Relaxed structures from a DFT study of interstitial H in amorphous In-Ga-Zn oxide (In:Ga:Zn = 1:3:2)

They can include metastable forms and reference structures, such as a clean host or a free molecule. Learned potentials proposed many of the starting structures, and made any amorphous part.

A periodic cell (Ga36HIn12O96Zn24, charge -1), relaxed in r2SCAN:
169
Lattice="12.9295 0 0 0 12.9295 0 0 0 12.9295" pbc="T T T"
Ga 4.031 6.675 0.136
Ga 1.029 7.766 0.069
O 1.775 11.448 0.089
O 6.793 1.886 0.437
O 2.093 2.056 0.469
Ga 3.887 1.97 0.663
O 5.514 7.597 0.71
O 4.663 10.471 0.743
O 0.373 6.243 0.84
O 4.256 0.172 0.918
In 8.372 3.357 0.882
O 6.168 4.971 1.017
Ga 7.24 6.532 1.161
In 11.28 6.126 1.333
Ga 11.014 9.762 1.407
O 3.26 5.65 1.452
O 0.198 0.665 1.615
O 1.475 8.745 1.603
O 10.307 12.553 1.626
Ga 1.323 10.602 1.676
O 7.241 12.156 1.664
O 8.694 5.126 1.942
O 12.418 10.824 2.019
Ga 6.837 1.021 2.067
Ga 1.293 2.026 2.134
O 4.35 2.963 2.149
Zn 1.431 5.222 2.14
O 10.784 7.995 2.081
O 9.312 9.995 2.15
Ga 4.729 4.753 2.152
Ga 8.88 11.718 2.446
In 4.946 11.664 2.497
O 8.325 1.996 2.563
O 7.432 7.665 2.608
Ga 11.892 12.723 2.612
O 0.614 3.589 2.694
O 2.655 11.359 2.762
Ga 9.102 8.33 3.109
O 11.248 5.162 3.159
Ga 2.156 8.009 3.214
O 5.62 0.64 3.421
O 3.92 8.376 3.436
O 2.312 1.287 3.527
Zn 5.642 7.585 3.526
O 5.218 5.625 3.648
O 11.2 1.322 3.692
Ga 9.291 5 3.681
Zn 11.925 3.364 3.8
O 1.514 6.381 3.791
Zn 4.045 1.994 3.858
Ga 1.855 12.489 3.988
Ga 9.366 1.52 4.059
O 9.066 12.443 4.109
O 5.429 10.667 4.224
O 0.008 12.453 4.243
O 9.507 6.793 4.293
O 1.566 9.322 4.356
O 9.841 3.441 4.556
Zn 11.499 6.478 4.607
O 8.933 9.39 4.687
In 3.577 9.9 4.935
Zn 6.977 9.863 5.105
O 7.856 4.925 5.195
Zn 6.27 1.135 5.308
O 5.062 2.703 5.281
In 5.788 4.582 5.292
O 6.435 7.974 5.324
Ga 12.106 0.757 5.45
O 8.104 1.682 5.454
O 2.684 11.797 5.472
O 12.493 2.641 5.612
Ga 1.476 5.793 5.559
Zn 8.004 6.89 5.606
O 12.616 5.311 5.744
O 11.649 8.055 5.77
Zn 0.425 9.018 5.78
Ga 9.396 11.761 5.826
H 2.932 1.296 6.088
Ga 8.509 3.358 6.137
O 2.428 4.358 6.127
Ga 10.006 8.863 6.104
O 10.514 0.263 6.258
O 7.662 11.262 6.306
In 1.48 2.467 6.706
O 3.819 8.929 6.733
Ga 11.699 3.913 6.836
O 1.274 7.263 6.774
Zn 5.201 7.638 6.847
O 10.443 10.512 6.751
O 0.439 0.505 6.881
O 5.106 5.635 6.899
Ga 1.536 11.944 6.911
O 8.981 7.714 7.099
O 0.544 10.417 7.095
O 5.855 0.586 7.155
O 9.97 3.056 7.311
O 10.76 5.439 7.434
O 7.19 3.58 7.527
Zn 3.816 4.212 7.505
Zn 3.874 0.794 7.569
In 12.284 6.79 7.602
Ga 6.949 12.111 7.745
Zn 9.881 1.202 7.815
Zn 2.461 8.334 7.942
O 0.104 3.48 8.123
O 3.007 2.524 8.177
O 2.736 12.211 8.277
O 6.282 7.672 8.448
In 11.84 10.486 8.392
Zn 6.354 2.102 8.507
Zn 6.382 5.274 8.471
O 8.462 12.854 8.499
Zn 9.481 4.609 8.554
Ga 8.134 7.641 8.712
O 11.997 8.456 8.807
O 5.933 11.143 8.94
O 4.849 4.322 9.258
O 8.132 5.847 9.294
O 3.241 7.06 9.383
O 4.742 1.032 9.548
O 2.278 9.52 9.545
O 10.668 0.944 9.574
Zn 6.182 9.286 9.595
O 12.756 6.016 9.657
Ga 0.443 4.29 9.766
Ga 2.048 11.36 9.778
O 0.208 11.584 9.814
O 8.115 9.032 9.877
O 10.498 10.905 9.922
Ga 9.493 12.424 9.99
Ga 3.627 5.435 10.095
Ga 5.008 12.219 10.082
In 12.637 0.879 10.158
O 7.163 1.926 10.252
In 3.126 2.291 10.267
O 9.992 3.967 10.306
O 2.211 4.249 10.322
Ga 12.035 7.577 10.453
Ga 3.282 8.448 10.62
O 1.682 0.864 10.76
O 10.261 7.369 10.83
Zn 8.76 2.58 10.877
O 3.5 11.6 10.938
O 12.65 3.018 10.952
O 4.963 9.043 11.084
In 9.062 5.715 11.323
Zn 11.858 10.992 11.425
Ga 6.135 1.427 11.661
O 4.551 5.635 11.659
O 0.012 8.508 11.72
In 9.06 8.911 11.727
O 5.908 12.54 11.673
O 8.899 12.702 11.691
Ga 11.133 3.542 11.753
O 4.606 2.555 11.939
O 7.76 4.127 11.927
Zn 5.862 4.328 12.05
O 12.087 12.883 11.995
O 2.733 7.708 12.246
O 9.943 2.359 12.606
O 7.388 9.884 12.574
O 10.68 9.956 12.567
Zn 7.469 11.776 12.573
Zn 1.002 0.384 12.719
O 10.694 5.054 12.661
O 8.252 7.089 12.668
Zn 10.387 0.427 12.807
Ga 5.715 9.218 12.788
Ga 3.602 11.701 12.778

A periodic cell (Ga36HIn12O96Zn24, charge +1), relaxed in r2SCAN:
169
Lattice="12.9295 0 0 0 12.9295 0 0 0 12.9295" pbc="T T T"
Ga 1.033 7.842 0.02
Ga 4.019 6.612 0.051
O 1.818 11.274 0.147
O 6.737 1.922 0.487
O 2.208 2.516 0.582
Ga 4.034 2.025 0.655
O 0.313 6.288 0.702
O 5.448 7.584 0.68
O 4.705 10.516 0.76
In 8.476 3.362 0.854
O 6.038 5.028 0.945
O 4.088 0.219 0.956
Ga 7.188 6.51 1.183
In 11.245 6.195 1.264
O 3.194 5.665 1.402
Ga 11.013 9.796 1.445
O 0.324 0.706 1.582
O 1.506 8.689 1.622
O 10.358 12.534 1.648
O 7.264 12.179 1.7
Ga 1.375 10.524 1.803
O 8.492 5.09 2.015
O 12.463 10.843 2.016
Ga 6.906 1.053 2.099
Ga 4.662 4.807 2.133
Zn 1.358 5.287 2.058
O 10.784 8.023 2.109
Ga 1.3 2.103 2.22
O 4.369 2.998 2.174
O 9.305 10.017 2.173
O 8.424 1.989 2.523
In 4.997 11.697 2.504
Ga 8.91 11.738 2.49
O 7.405 7.707 2.579
Ga 11.96 12.743 2.583
O 0.576 3.655 2.702
O 2.706 11.384 2.811
O 11.199 5.217 3.1
Ga 9.075 8.347 3.114
Ga 2.2 7.986 3.244
O 5.65 0.701 3.436
O 3.943 8.414 3.447
Zn 5.657 7.627 3.526
O 2.33 1.383 3.608
O 5.18 5.659 3.628
O 11.261 1.344 3.659
Ga 9.267 5.016 3.673
Zn 11.895 3.453 3.81
O 1.507 6.371 3.776
Zn 4.117 2.043 3.854
Ga 1.915 12.546 4.003
Ga 9.418 1.545 4.051
O 9.121 12.482 4.138
O 5.462 10.715 4.242
O 0.071 12.483 4.201
O 9.475 6.806 4.286
O 1.588 9.364 4.33
O 9.873 3.465 4.557
Zn 11.473 6.526 4.557
O 8.93 9.399 4.695
In 3.607 9.949 4.928
Zn 6.996 9.878 5.124
In 5.816 4.605 5.22
O 7.868 4.919 5.219
Zn 6.284 1.145 5.34
O 6.442 7.982 5.329
Ga 12.144 0.794 5.392
O 8.107 1.713 5.41
O 4.99 2.728 5.413
Ga 1.432 5.771 5.536
O 2.808 11.95 5.503
O 12.448 2.684 5.621
Zn 8.009 6.903 5.62
O 12.56 5.323 5.721
Zn 0.423 9.024 5.738
O 11.646 8.07 5.764
Ga 9.442 11.796 5.853
Ga 8.522 3.353 6.146
O 2.375 4.324 6.134
Ga 10.002 8.881 6.112
O 10.602 0.281 6.277
O 7.707 11.275 6.319
O 0.613 0.585 6.723
O 1.251 7.251 6.734
O 3.831 8.926 6.699
In 1.326 2.596 6.794
Ga 11.624 3.958 6.828
Zn 5.21 7.619 6.84
O 10.47 10.524 6.753
O 5.131 5.585 6.88
Ga 1.573 11.948 6.888
O 0.55 10.455 7.042
O 8.989 7.72 7.107
O 5.932 0.552 7.18
O 9.971 3.049 7.325
Zn 3.938 3.967 7.291
O 10.732 5.467 7.486
O 7.253 3.555 7.575
In 12.264 6.812 7.598
Zn 4.049 0.513 7.702
Ga 7.048 12.086 7.797
Zn 9.997 1.201 7.862
O 3.052 2.206 7.889
Zn 2.503 8.232 7.877
O 12.925 3.506 8.176
O 2.757 12.123 8.28
Zn 6.373 5.203 8.437
O 6.275 7.675 8.448
In 11.875 10.502 8.371
Zn 6.407 2.092 8.529
O 8.579 12.825 8.502
Zn 9.448 4.584 8.576
Ga 8.118 7.606 8.7
O 11.96 8.467 8.815
O 6.016 11.144 9.007
O 4.805 4.112 9.14
O 8.103 5.82 9.316
O 3.311 6.98 9.292
O 2.29 9.391 9.497
O 10.751 0.922 9.633
O 4.771 0.954 9.579
Zn 6.24 9.259 9.64
O 12.815 6.065 9.684
Ga 2.099 11.189 9.737
Ga 0.392 4.312 9.808
O 0.309 11.624 9.798
O 8.17 8.946 9.923
O 10.585 10.868 9.933
Ga 3.643 5.33 9.955
Ga 9.571 12.376 10.015
In 3.195 2.242 10.127
O 2.22 4.131 10.109
Ga 5.061 12.151 10.181
In 12.692 0.847 10.305
O 7.202 1.821 10.257
O 10.013 3.97 10.332
Ga 12.061 7.615 10.467
Ga 3.334 8.341 10.56
Zn 8.787 2.54 10.847
O 3.475 11.597 10.943
O 1.689 1.077 11.119
O 12.668 3.067 11.057
O 10.377 7.285 11.077
O 4.95 9.059 11.073
In 9.03 5.681 11.339
Zn 11.942 10.758 11.425
O 4.517 5.573 11.547
Ga 6.183 1.413 11.694
O 0.037 8.683 11.673
O 8.879 12.628 11.68
Ga 11.103 3.512 11.807
In 9.053 8.846 11.805
O 5.872 12.533 11.791
O 4.629 2.536 11.89
O 7.748 4.064 11.913
Zn 5.863 4.322 12.029
O 12.055 12.697 12.018
O 2.708 7.651 12.17
O 9.937 2.245 12.557
O 7.365 9.845 12.581
O 10.638 9.941 12.615
Zn 7.474 11.725 12.613
H 1.754 2.3 12.669
O 8.213 7.037 12.687
Zn 0.886 0.003 12.786
Zn 10.351 0.317 12.798
Ga 5.686 9.203 12.799
Ga 3.61 11.695 12.789
O 10.479 4.861 12.872

A periodic cell (Ga36HIn12O96Zn24, charge +1), relaxed in HSE06:
169
Lattice="12.9295 0 0 0 12.9295 0 0 0 12.9295" pbc="T T T"
Ga 4.033 6.622 0.084
Ga 1.046 7.791 0.059
O 1.813 11.281 0.137
O 6.725 1.901 0.469
Ga 4.03 2.013 0.645
O 2.205 2.49 0.586
O 5.475 7.591 0.671
O 0.356 6.252 0.778
O 4.71 10.518 0.753
O 4.097 0.209 0.934
In 8.402 3.353 0.874
O 6.08 5.025 0.965
Ga 7.212 6.524 1.166
In 11.293 6.171 1.309
O 3.239 5.657 1.432
Ga 11.016 9.771 1.418
O 0.312 0.701 1.575
O 1.51 8.682 1.642
O 10.36 12.546 1.644
O 7.291 12.16 1.683
Ga 1.366 10.515 1.778
O 8.548 5.085 1.985
O 12.456 10.829 1.992
Ga 6.895 1.013 2.074
O 4.389 2.988 2.15
Ga 4.702 4.792 2.146
Zn 1.409 5.259 2.114
O 10.779 8.007 2.081
Ga 1.299 2.078 2.222
O 9.335 10.013 2.183
O 8.39 1.972 2.519
In 4.969 11.669 2.507
Ga 8.927 11.731 2.483
O 7.423 7.689 2.58
Ga 11.959 12.736 2.576
O 0.595 3.627 2.722
O 2.689 11.373 2.79
O 11.209 5.204 3.124
Ga 9.089 8.34 3.107
Ga 2.208 7.99 3.264
O 5.647 0.653 3.407
Zn 5.663 7.588 3.543
O 3.952 8.4 3.467
O 2.34 1.346 3.585
O 5.218 5.617 3.649
O 11.256 1.337 3.662
Ga 9.27 5.01 3.662
Zn 4.129 2.008 3.812
Zn 11.901 3.438 3.817
O 1.548 6.369 3.808
Ga 9.411 1.538 4.033
Ga 1.909 12.52 3.998
O 9.133 12.47 4.132
O 5.447 10.705 4.241
O 0.065 12.478 4.186
O 9.485 6.795 4.278
O 1.607 9.35 4.365
O 9.855 3.451 4.533
Zn 11.46 6.509 4.6
O 8.934 9.38 4.692
In 3.619 9.923 4.952
Zn 7.001 9.881 5.118
In 5.825 4.561 5.249
O 7.867 4.914 5.201
Zn 6.295 1.136 5.328
O 6.45 7.985 5.329
Ga 12.146 0.792 5.382
O 8.119 1.7 5.407
O 5.011 2.694 5.356
O 2.796 11.914 5.492
O 12.441 2.681 5.634
Ga 1.433 5.779 5.561
Zn 8.016 6.902 5.608
O 12.57 5.316 5.729
O 11.644 8.071 5.785
Zn 0.418 9.036 5.757
Ga 9.452 11.794 5.848
Ga 8.524 3.352 6.124
Ga 9.997 8.878 6.117
O 2.358 4.326 6.162
O 10.619 0.265 6.28
O 7.719 11.28 6.319
O 0.645 0.595 6.677
O 3.83 8.908 6.715
In 1.324 2.597 6.8
Ga 11.636 3.964 6.838
O 1.246 7.247 6.762
Zn 5.222 7.61 6.832
O 10.467 10.518 6.754
O 5.122 5.577 6.864
Ga 1.576 11.949 6.881
O 0.528 10.481 7.048
O 8.984 7.719 7.108
O 5.926 0.545 7.18
O 9.962 3.078 7.315
Zn 3.894 4.03 7.347
O 7.216 3.555 7.517
O 10.763 5.479 7.491
In 12.272 6.829 7.622
Zn 4.043 0.534 7.722
Zn 10 1.22 7.835
Ga 7.044 12.081 7.791
O 3.043 2.224 7.907
Zn 2.508 8.228 7.908
O 0.001 3.496 8.181
O 2.744 12.13 8.281
Zn 6.366 5.208 8.435
O 6.275 7.654 8.446
In 11.866 10.499 8.377
Zn 6.459 2.068 8.496
O 8.547 12.87 8.502
Zn 9.479 4.616 8.584
Ga 8.118 7.604 8.705
O 12.008 8.48 8.834
O 5.997 11.147 8.989
O 4.785 4.166 9.158
O 8.102 5.818 9.308
O 3.281 6.988 9.345
O 2.287 9.407 9.521
O 10.768 0.928 9.594
O 4.755 0.953 9.597
Zn 6.216 9.252 9.618
O 12.798 6.052 9.688
Ga 2.08 11.203 9.742
Ga 0.392 4.308 9.81
O 0.291 11.636 9.813
O 8.141 8.967 9.897
O 10.556 10.906 9.899
Ga 3.625 5.344 10.005
Ga 9.561 12.424 9.995
In 3.183 2.243 10.128
O 2.215 4.129 10.129
Ga 5.046 12.143 10.172
In 12.68 0.873 10.305
O 7.182 1.874 10.258
O 9.995 3.973 10.337
Ga 12.045 7.598 10.477
Ga 3.315 8.358 10.595
Zn 8.757 2.581 10.89
O 10.304 7.32 10.928
O 3.465 11.605 10.942
O 12.647 3.071 11.047
O 1.672 1.092 11.101
O 4.943 9.066 11.075
In 9.041 5.698 11.338
Zn 11.857 10.845 11.414
O 4.506 5.572 11.587
Ga 6.155 1.408 11.665
O 0.014 8.575 11.731
O 8.892 12.671 11.668
Ga 11.099 3.55 11.806
In 9.037 8.85 11.763
O 5.886 12.53 11.761
O 4.618 2.536 11.887
O 7.751 4.094 11.936
Zn 5.858 4.324 12.044
O 12.033 12.753 12.015
O 2.725 7.661 12.211
O 9.93 2.318 12.602
O 7.372 9.855 12.56
O 10.629 9.921 12.59
Zn 7.49 11.735 12.591
H 1.753 2.298 12.672
O 8.217 7.054 12.663
Zn 0.875 0.007 12.775
Zn 10.336 0.384 12.815
O 10.575 4.985 12.783
Ga 5.698 9.21 12.788
Ga 3.604 11.686 12.786

A periodic cell (Ga36HIn12O96Zn24, charge +1), relaxed in r2SCAN:
169
Lattice="12.9295 0 0 0 12.9295 0 0 0 12.9295" pbc="T T T"
Ga 4.053 6.518 0.033
Ga 1.087 7.831 0.003
O 10.36 4.945 0.065
O 1.75 11.452 0.113
O 2.055 1.988 0.476
O 6.783 1.954 0.503
Ga 3.862 1.94 0.628
O 0.337 6.294 0.708
O 5.418 7.56 0.699
O 4.665 10.453 0.76
O 4.23 0.15 0.948
In 8.485 3.361 0.86
O 5.964 5.024 0.916
Ga 7.145 6.483 1.186
O 3.155 5.582 1.345
In 11.291 6.259 1.288
Ga 10.976 9.842 1.412
O 1.511 8.748 1.578
O 0.22 0.643 1.694
Ga 1.321 10.602 1.72
O 7.225 12.194 1.733
O 10.331 12.539 1.675
O 12.417 10.829 2.047
Ga 6.863 1.081 2.114
O 4.272 2.942 2.138
Ga 4.608 4.736 2.109
O 8.373 5.063 2.06
Zn 1.345 5.245 2.062
O 10.741 8.07 2.07
O 9.249 10.036 2.116
Ga 1.294 2.04 2.178
O 8.406 1.984 2.548
In 4.988 11.694 2.491
Ga 8.874 11.752 2.506
O 7.378 7.709 2.559
O 0.575 3.608 2.688
Ga 11.901 12.71 2.68
O 2.651 11.386 2.794
O 11.2 5.218 3.093
Ga 9.043 8.362 3.069
Ga 2.142 8.012 3.218
O 3.893 8.41 3.43
O 5.637 0.732 3.478
Zn 5.611 7.647 3.464
O 5.118 5.669 3.564
O 2.279 1.367 3.663
Ga 9.266 5.025 3.651
O 11.229 1.327 3.756
Zn 11.911 3.426 3.835
O 1.465 6.377 3.766
Zn 4.07 2.027 3.858
Ga 1.855 12.528 4.005
Ga 9.392 1.557 4.067
O 5.432 10.706 4.224
O 9.113 12.479 4.159
O 9.475 6.823 4.26
O 0.015 12.426 4.301
O 1.556 9.355 4.351
O 9.867 3.486 4.554
Zn 11.468 6.496 4.571
O 8.904 9.408 4.651
In 3.576 9.941 4.91
In 5.81 4.67 5.149
Zn 6.968 9.88 5.103
O 7.859 4.932 5.208
O 6.425 7.976 5.274
Zn 6.271 1.197 5.355
O 4.969 2.799 5.404
Ga 12.117 0.767 5.473
O 8.114 1.721 5.455
Ga 1.402 5.747 5.526
O 2.762 11.921 5.501
Zn 7.989 6.912 5.578
O 12.448 2.662 5.688
O 12.533 5.288 5.744
O 11.644 8.052 5.764
Zn 0.423 9.016 5.769
Ga 9.409 11.783 5.862
Ga 9.98 8.844 6.042
Ga 8.532 3.387 6.14
O 2.329 4.315 6.182
O 7.672 11.27 6.315
O 10.594 0.217 6.377
O 1.222 7.226 6.731
O 3.833 8.899 6.666
O 10.421 10.476 6.719
O 0.576 0.547 6.823
Zn 5.243 7.631 6.819
In 1.312 2.56 6.856
Ga 11.637 3.944 6.897
O 5.153 5.586 6.858
Ga 1.56 11.923 6.905
O 9.001 7.683 7.067
O 0.522 10.437 7.102
O 5.927 0.6 7.188
Zn 3.993 3.87 7.176
O 9.984 3.057 7.315
O 7.362 3.588 7.642
O 10.774 5.443 7.604
In 12.239 6.849 7.621
Zn 4.057 0.445 7.705
Zn 9.835 1.221 7.833
O 3.083 2.149 7.831
Zn 2.579 8.069 7.83
Ga 7.011 12.111 7.778
O 12.887 3.401 8.322
In 11.792 10.483 8.315
O 2.814 11.992 8.25
Zn 6.41 5.229 8.383
O 6.319 7.748 8.41
O 8.551 12.788 8.514
Zn 6.312 2.226 8.623
Zn 9.395 4.555 8.597
Ga 8.153 7.64 8.676
O 11.848 8.485 8.85
O 6.016 11.151 9.003
O 4.908 3.992 9.051
O 3.434 6.831 9.211
O 8.097 5.867 9.316
O 2.405 9.188 9.462
O 4.753 0.937 9.579
Zn 6.306 9.291 9.649
O 10.463 1.21 9.728
O 12.899 6.164 9.68
Ga 2.352 10.958 9.69
Ga 0.454 4.425 9.828
Ga 3.748 5.189 9.895
O 8.258 8.983 9.903
O 10.756 11.153 9.905
O 2.265 4.085 10.049
O 0.561 11.348 10.019
In 3.11 2.141 10.089
Ga 9.517 12.47 10.062
Ga 5.138 12.176 10.22
H 0.738 12.298 10.226
In 12.416 1.416 10.322
O 7.22 1.849 10.287
O 10.032 4.061 10.382
Ga 12.054 7.655 10.51
Ga 3.457 8.142 10.522
O 1.464 0.942 10.557
Zn 8.895 2.486 10.805
O 3.566 11.552 10.961
O 5.011 8.962 11.053
O 12.682 3.341 11.205
O 10.4 7.279 11.185
In 8.957 5.715 11.345
O 4.577 5.529 11.489
Zn 12.004 10.907 11.475
Ga 6.203 1.445 11.737
O 0.066 8.684 11.699
In 9.052 8.85 11.838
O 5.967 12.557 11.791
O 8.931 12.633 11.762
O 12.122 -0.001 11.913
O 4.582 2.478 11.897
Ga 11.065 3.688 11.915
O 7.755 4.057 11.921
Zn 5.866 4.235 12.042
O 2.744 7.555 12.133
O 10.004 2.298 12.594
O 7.347 9.852 12.56
O 10.657 10.021 12.564
O 8.13 7.065 12.674
Zn 7.502 11.729 12.668
Zn 0.955 0.364 12.772
Zn 10.431 0.367 12.847
Ga 5.678 9.168 12.799
Ga 3.575 11.66 12.821

A periodic cell (Ga36HIn12O96Zn24, charge +1), relaxed in HSE06:
169
Lattice="12.9295 0 0 0 12.9295 0 0 0 12.9295" pbc="T T T"
O 10.425 5.046 0.004
Ga 4.066 6.52 0.046
Ga 1.099 7.79 0.033
O 1.757 11.449 0.122
O 6.782 1.939 0.497
O 2.059 1.963 0.49
Ga 3.862 1.927 0.625
O 5.438 7.558 0.688
O 0.369 6.268 0.768
O 4.678 10.453 0.758
O 4.24 0.138 0.94
In 8.444 3.353 0.87
O 6.001 5.019 0.927
Ga 7.166 6.489 1.172
In 11.334 6.242 1.336
O 3.195 5.573 1.359
Ga 10.978 9.824 1.39
O 1.52 8.738 1.592
O 0.206 0.646 1.702
Ga 1.319 10.588 1.716
O 7.243 12.183 1.73
O 10.333 12.545 1.678
O 8.42 5.057 2.036
O 10.737 8.058 2.047
O 12.414 10.816 2.028
Ga 6.863 1.057 2.105
O 4.285 2.936 2.121
Ga 4.644 4.723 2.112
Zn 1.392 5.222 2.099
O 9.273 10.035 2.125
Ga 1.298 2.022 2.187
O 8.394 1.974 2.544
In 4.976 11.682 2.492
Ga 8.887 11.747 2.508
O 7.394 7.692 2.557
O 0.596 3.589 2.702
Ga 11.899 12.702 2.682
O 2.641 11.38 2.787
O 11.203 5.202 3.112
Ga 9.054 8.356 3.06
Ga 2.158 8.012 3.23
O 3.906 8.404 3.443
O 5.64 0.71 3.463
Zn 5.617 7.614 3.476
Ga 9.268 5.015 3.648
O 5.157 5.632 3.575
O 2.288 1.338 3.653
O 11.226 1.318 3.764
Zn 4.078 2.01 3.834
Zn 11.923 3.419 3.84
O 1.516 6.37 3.785
Ga 1.851 12.508 4.008
Ga 9.39 1.557 4.059
O 5.419 10.708 4.222
O 9.123 12.471 4.159
O 9.484 6.811 4.252
O 0.01 12.42 4.294
O 1.572 9.341 4.369
O 9.854 3.476 4.547
Zn 11.45 6.481 4.611
O 8.902 9.386 4.646
In 3.585 9.924 4.923
Zn 6.97 9.888 5.099
In 5.82 4.641 5.172
O 7.859 4.931 5.197
O 6.43 7.982 5.273
Zn 6.272 1.203 5.356
O 8.121 1.714 5.449
O 4.968 2.785 5.378
Ga 12.115 0.763 5.468
Ga 1.408 5.747 5.535
O 2.748 11.891 5.501
Zn 7.995 6.916 5.564
O 12.438 2.655 5.699
O 12.548 5.274 5.722
O 11.641 8.058 5.782
Zn 0.415 9.031 5.772
Ga 9.412 11.796 5.867
Ga 9.974 8.844 6.042
Ga 8.52 3.384 6.133
O 2.315 4.307 6.194
O 7.682 11.273 6.321
O 10.599 0.221 6.388
O 1.223 7.219 6.743
O 3.829 8.883 6.668
O 10.414 10.476 6.712
O 0.595 0.555 6.79
O 5.144 5.582 6.845
Zn 5.25 7.623 6.81
In 1.303 2.562 6.859
Ga 11.644 3.955 6.884
Ga 1.555 11.922 6.907
O 8.99 7.692 7.067
O 0.494 10.458 7.106
O 5.912 0.58 7.183
Zn 3.973 3.887 7.192
O 9.962 3.105 7.323
O 7.276 3.559 7.563
O 10.81 5.474 7.57
In 12.264 6.869 7.637
Zn 4.042 0.445 7.71
Zn 9.845 1.25 7.827
O 3.067 2.151 7.834
Zn 2.585 8.067 7.85
Ga 7.01 12.111 7.777
O 12.89 3.422 8.304
In 11.767 10.474 8.307
O 2.798 11.987 8.256
Zn 6.406 5.203 8.37
O 6.312 7.744 8.409
O 8.531 12.828 8.515
Zn 6.313 2.2 8.606
Zn 9.467 4.624 8.608
Ga 8.14 7.64 8.676
O 11.895 8.498 8.86
O 6.006 11.163 8.998
O 4.883 4.014 9.055
O 3.409 6.832 9.247
O 8.096 5.859 9.296
O 2.406 9.197 9.479
O 4.734 0.939 9.583
Zn 6.283 9.293 9.632
O 10.477 1.227 9.718
O 12.879 6.15 9.68
Ga 2.337 10.963 9.703
Ga 0.455 4.421 9.821
Ga 3.737 5.193 9.921
O 8.233 8.999 9.881
O 10.746 11.195 9.871
Ga 9.51 12.512 10.049
In 3.093 2.14 10.075
O 2.259 4.08 10.061
O 0.559 11.367 10.053
Ga 5.125 12.178 10.216
H 0.749 12.315 10.24
In 12.406 1.423 10.346
O 7.202 1.884 10.293
O 10.022 4.073 10.389
O 1.446 0.958 10.531
Ga 12.041 7.641 10.514
Ga 3.445 8.15 10.544
Zn 8.867 2.53 10.83
O 10.332 7.311 11.047
O 3.562 11.553 10.966
O 5.005 8.962 11.058
O 12.662 3.346 11.19
In 8.959 5.729 11.345
O 4.573 5.522 11.508
Zn 11.941 10.978 11.465
Ga 6.189 1.441 11.729
O 0.044 8.593 11.746
In 9.039 8.855 11.801
O 5.979 12.559 11.769
O 8.94 12.654 11.754
O 12.106 0.036 11.932
O 4.578 2.471 11.9
Ga 11.062 3.722 11.917
O 7.763 4.074 11.934
Zn 5.863 4.231 12.054
O 2.756 7.555 12.158
O 7.353 9.855 12.548
O 10.652 10.003 12.543
O 9.997 2.353 12.621
O 8.131 7.078 12.655
Zn 7.51 11.733 12.656
Zn 0.946 0.348 12.797
Ga 5.689 9.169 12.793
Ga 3.577 11.649 12.825
Zn 10.41 0.415 12.866
